Relaxed structures from a DFT study of PH3 adsorbed on aminated monoclinic HfO2(001), with 3.8 bridging NH2 and 3.8 bridging OH per nm²

They can include metastable forms and reference structures, such as a clean host or a free molecule. Learned potentials proposed many of the starting structures, and made any amorphous part.

A slab (H27Hf32N8O64P), relaxed in r2SCAN+rVV10 with the first 40 atoms held:
132
Lattice="10.179 0 0 0 10.3684 0 0 0 29" pbc="T T F"
H 4.284 1.05 5.001
H 9.373 1.047 5
H 4.287 6.232 5
H 9.374 6.232 5.001
H 3.098 2.048 5.49
H 8.188 2.046 5.488
H 3.101 7.231 5.486
H 8.187 7.23 5.488
N 3.767 1.36 5.815
N 8.857 1.359 5.814
N 3.769 6.543 5.813
N 8.856 6.543 5.814
O 4.429 3.962 6.258
O 9.518 3.962 6.258
O 4.428 9.146 6.258
O 9.518 9.146 6.258
H 0.518 0.019 6.366
H 5.608 0.019 6.365
H 0.519 5.203 6.365
H 5.607 5.203 6.369
O 1.145 0.739 6.639
O 6.234 0.739 6.64
O 1.146 5.925 6.638
O 6.234 5.923 6.642
Hf 2.993 4.974 7.156
Hf 8.082 4.974 7.157
Hf 2.992 10.159 7.157
Hf 8.082 10.158 7.157
Hf 5.071 2.413 7.383
Hf 10.161 2.412 7.382
Hf 5.071 7.597 7.383
Hf 10.16 7.596 7.383
O 1.775 3.385 7.637
O 6.864 3.384 7.637
O 1.775 8.568 7.637
O 6.864 8.569 7.637
O 3.574 1.24 8.471
O 8.664 1.239 8.471
O 3.574 6.424 8.47
O 8.663 6.423 8.471
O 4.037 3.897 8.777
O 9.131 3.897 8.774
O 4.038 9.082 8.773
O 9.128 9.081 8.773
O 0.783 1.69 9.326
O 5.871 1.692 9.329
O 0.783 6.872 9.328
O 5.869 6.878 9.33
Hf 2.461 2.779 9.66
Hf 7.554 2.776 9.655
Hf 2.464 7.96 9.656
Hf 7.554 7.959 9.655
Hf 4.696 0.224 10.109
Hf 9.786 0.223 10.107
Hf 4.697 5.408 10.11
Hf 9.793 5.404 10.113
O 1.324 4.3 10.379
O 6.414 4.307 10.358
O 1.318 9.482 10.368
O 6.409 9.485 10.364
O 3.125 1.337 11.048
O 8.218 1.333 11.044
O 8.22 6.516 11.048
O 3.126 6.518 11.052
O 3.626 3.845 11.342
O 8.719 3.838 11.327
O 3.622 9.023 11.327
O 8.71 9.023 11.327
O 0.343 0.871 12.008
O 5.421 0.863 12.013
O 5.429 6.049 12.014
O 0.343 6.052 12.022
Hf 7.144 4.943 12.263
Hf 2.068 4.955 12.289
Hf 2.057 10.134 12.265
Hf 7.141 10.133 12.261
Hf 4.285 2.406 12.723
Hf 9.386 2.403 12.715
Hf 4.284 7.582 12.721
Hf 9.367 7.581 12.716
O 6.004 3.432 12.997
O 0.906 3.465 13.036
O 0.878 8.658 13.033
O 5.979 8.652 13.03
O 2.704 1.281 13.613
O 7.812 1.271 13.603
O 2.71 6.47 13.63
O 7.785 6.457 13.611
O 8.285 3.937 13.893
O 3.203 3.955 13.938
O 3.18 9.127 13.892
O 8.27 9.12 13.896
O 4.974 1.796 14.738
O 10.059 1.811 14.749
O 4.954 7.014 14.738
O 10.022 7.009 14.749
Hf 6.782 2.73 14.957
Hf 1.683 2.767 14.987
Hf 1.656 7.944 14.973
Hf 6.765 7.938 14.978
Hf 3.748 0.213 15.216
Hf 8.848 0.204 15.219
Hf 8.83 5.391 15.224
Hf 3.751 5.433 15.302
O 5.629 4.412 15.595
O 0.509 4.447 15.686
O 0.526 9.64 15.709
O 5.608 9.624 15.701
H 6.239 5.126 15.914
H 1.129 5.184 15.96
H 6.234 10.343 15.985
H 1.151 10.357 15.995
O 2.327 1.23 16.143
O 7.411 1.204 16.134
O 2.213 6.398 16.132
O 7.379 6.392 16.142
N 8.067 3.805 16.548
N 2.982 8.992 16.536
N 2.968 3.821 16.599
N 8.074 8.991 16.551
H 3.681 8.313 16.813
H 3.611 3.106 16.918
H 8.734 3.114 16.87
H 8.739 8.297 16.873
H 2.408 4.091 17.4
H 7.536 4.096 17.36
H 2.479 9.262 17.373
H 7.562 9.307 17.366
P 4.747 6.195 18
H 5.361 7.393 18.442
H 5.645 5.325 18.66
H 3.735 6.17 18.987

A slab (H27Hf32N8O64P), relaxed in r2SCAN+rVV10 with the first 40 atoms held:
132
Lattice="10.179 0 0 0 10.3684 0 0 0 29" pbc="T T F"
H 4.284 1.05 5.001
H 9.373 1.047 5
H 4.287 6.232 5
H 9.374 6.232 5.001
H 3.098 2.048 5.49
H 8.188 2.046 5.488
H 3.101 7.231 5.486
H 8.187 7.23 5.488
N 3.767 1.36 5.815
N 8.857 1.359 5.814
N 3.769 6.543 5.813
N 8.856 6.543 5.814
O 4.429 3.962 6.258
O 9.518 3.962 6.258
O 4.428 9.146 6.258
O 9.518 9.146 6.258
H 0.518 0.019 6.366
H 5.608 0.019 6.365
H 0.519 5.203 6.365
H 5.607 5.203 6.369
O 1.145 0.739 6.639
O 6.234 0.739 6.64
O 1.146 5.925 6.638
O 6.234 5.923 6.642
Hf 2.993 4.974 7.156
Hf 8.082 4.974 7.157
Hf 2.992 10.159 7.157
Hf 8.082 10.158 7.157
Hf 5.071 2.413 7.383
Hf 10.161 2.412 7.382
Hf 5.071 7.597 7.383
Hf 10.16 7.596 7.383
O 1.775 3.385 7.637
O 6.864 3.384 7.637
O 1.775 8.568 7.637
O 6.864 8.569 7.637
O 3.574 1.24 8.471
O 8.664 1.239 8.471
O 3.574 6.424 8.47
O 8.663 6.423 8.471
O 4.039 3.897 8.773
O 9.127 3.897 8.773
O 4.041 9.082 8.774
O 9.126 9.081 8.778
O 0.781 1.692 9.328
O 5.873 1.689 9.329
O 0.781 6.876 9.328
O 5.871 6.875 9.328
Hf 2.465 2.774 9.655
Hf 7.554 2.776 9.657
Hf 2.465 7.96 9.655
Hf 7.551 7.963 9.66
Hf 4.704 0.22 10.113
Hf 9.787 0.224 10.11
Hf 4.697 5.407 10.107
Hf 9.785 5.408 10.109
O 1.319 4.3 10.364
O 6.408 4.298 10.367
O 1.325 9.491 10.358
O 6.414 9.484 10.379
O 3.131 1.332 11.048
O 3.128 6.517 11.043
O 8.215 6.521 11.048
O 8.216 1.333 11.053
O 3.621 3.838 11.327
O 8.711 3.839 11.327
O 3.629 9.022 11.327
O 8.716 9.029 11.342
O 0.34 0.865 12.014
O 5.432 0.867 12.023
O 0.332 6.047 12.013
O 5.432 6.054 12.009
Hf 2.052 4.949 12.261
Hf 7.147 4.949 12.265
Hf 2.054 10.127 12.263
Hf 7.158 10.139 12.289
Hf 4.278 2.397 12.716
Hf 9.373 2.397 12.722
Hf 4.297 7.587 12.715
Hf 9.375 7.59 12.723
O 0.889 3.468 13.031
O 5.968 3.473 13.033
O 0.915 8.616 12.997
O 5.995 8.648 13.036
O 2.696 1.273 13.612
O 7.799 1.285 13.631
O 2.722 6.455 13.603
O 7.794 6.464 13.613
O 3.181 3.936 13.896
O 8.269 3.942 13.892
O 3.195 9.121 13.893
O 8.292 9.138 13.938
O 10.044 1.829 14.739
O 4.969 6.996 14.749
O 10.064 6.981 14.738
O 4.932 1.825 14.75
Hf 1.676 2.754 14.977
Hf 6.746 2.759 14.974
Hf 1.692 7.914 14.957
Hf 6.772 7.95 14.986
Hf 3.74 0.207 15.225
Hf 3.759 5.388 15.219
Hf 8.838 5.397 15.216
Hf 8.841 0.247 15.303
O 0.541 9.596 15.594
O 0.519 4.44 15.702
O 5.615 4.455 15.708
O 5.598 9.631 15.685
H 1.151 10.311 15.913
H 1.145 5.159 15.985
H 6.241 5.173 15.994
H 6.219 10.367 15.961
O 2.288 1.208 16.142
O 7.305 1.213 16.133
O 2.322 6.388 16.134
O 7.416 6.413 16.142
N 8.072 3.808 16.537
N 2.977 8.989 16.548
N 2.985 3.806 16.55
N 8.058 9.003 16.597
H 8.77 3.129 16.814
H 3.651 3.113 16.872
H 3.645 8.298 16.87
H 8.7 8.286 16.915
H 2.475 4.124 17.366
H 7.569 4.077 17.374
H 2.445 9.278 17.36
H 7.499 9.271 17.399
P 9.847 1.019 17.998
H 0.258 2.239 18.41
H 0.594 0.184 18.664
H 8.846 0.989 18.996
